Relaxed point defects in HfZr5N4 (C2/m)

Each is one defect in a periodic cell, named by the atoms that it adds and removes. Nearby atoms may have rearranged, and its site needn't be the most stable one. Unless it was free, the lattice is the bulk crystal's, which may come from another functional.

One interstitial Si atom (Hf8N32SiZr40), relaxed in r2SCAN with the lattice free:
81
Lattice="14.0934 0 0.0465 -12.595 -6.5264 -6.4223 -12.5949 6.5264 -6.4223" pbc="T T T"
N -23.039 -0.013 -12.385
Zr -20.695 -0.003 -11.922
N -18.434 -0.001 -11.275
Zr -9.412 1.628 -10.859
Zr -9.261 -1.632 -10.755
Zr -16.221 -0.017 -10.768
Si -7.112 1.628 -10.089
Zr -18.852 -1.674 -9.631
Zr -11.883 -0.007 -9.635
Zr -18.812 1.628 -9.612
Zr -7.369 -3.263 -8.513
Zr -14.476 -1.631 -8.502
Zr -14.465 1.628 -8.491
Zr -7.347 -0.058 -8.34
Zr -7.347 3.315 -8.34
N -12.271 -4.898 -8.012
N -12.248 -1.628 -8
N -12.248 1.628 -7.995
N -12.248 4.885 -8
N -5.158 -3.263 -7.946
N -5.14 -0.008 -7.914
N -5.14 3.265 -7.914
Zr -10.027 -4.898 -7.486
Zr -2.943 -3.264 -7.381
Zr -10.011 -1.625 -7.429
Zr -2.942 -0.009 -7.373
Zr -10.01 1.628 -7.398
Zr -2.942 3.266 -7.373
Zr -10.011 4.881 -7.429
N -7.71 -4.898 -6.965
N -0.687 -3.26 -6.926
N -7.717 -1.647 -6.91
N -0.67 -0.002 -6.919
N -7.704 1.628 -6.867
N -0.67 3.258 -6.919
N -7.717 4.903 -6.91
Hf -12.626 -3.252 -6.485
Hf -5.508 -4.898 -6.44
Hf -5.51 -1.644 -6.378
Hf -12.592 -0.001 -6.445
Hf -12.592 3.257 -6.445
Hf -5.51 4.901 -6.378
Hf -5.517 1.628 -6.333
N -10.444 -3.257 -5.962
N -3.364 -4.898 -5.877
N -3.343 -1.636 -5.88
N -10.418 -0.004 -5.915
N -3.344 1.628 -5.89
N -10.418 3.26 -5.915
N -3.343 4.893 -5.88
Zr -8.1 -3.267 -5.5
Zr -1.096 -4.898 -5.44
Zr -1.073 -1.628 -5.421
Zr -8.134 -0.011 -5.372
Zr -1.074 1.628 -5.417
Zr -8.134 3.267 -5.372
Zr -1.073 4.884 -5.421
N 1.046 -4.898 -4.882
N -5.839 -3.269 -4.853
N 1.133 -1.636 -4.859
N 1.135 1.628 -4.856
N 1.133 4.892 -4.859
N -5.858 -0.013 -4.835
N -5.858 3.269 -4.835
Zr -3.626 -3.253 -4.346
Zr 3.334 -1.638 -4.333
Zr -3.624 -0.001 -4.338
Zr 3.332 1.628 -4.323
Zr -3.624 3.257 -4.338
Zr 0.712 -3.263 -3.213
Zr -6.257 -1.596 -3.209
Zr 0.729 -0.005 -3.219
Zr -6.234 1.628 -3.21
Zr 0.729 3.261 -3.219
Zr -1.881 -1.639 -2.08
Zr 5.226 -0.007 -2.091
Zr -1.893 1.628 -2.097
N 7.437 -0.007 -1.524
Zr 9.652 -0.006 -0.959
N 11.908 -0.01 -0.504
Hf -0.031 -0.018 -0.063
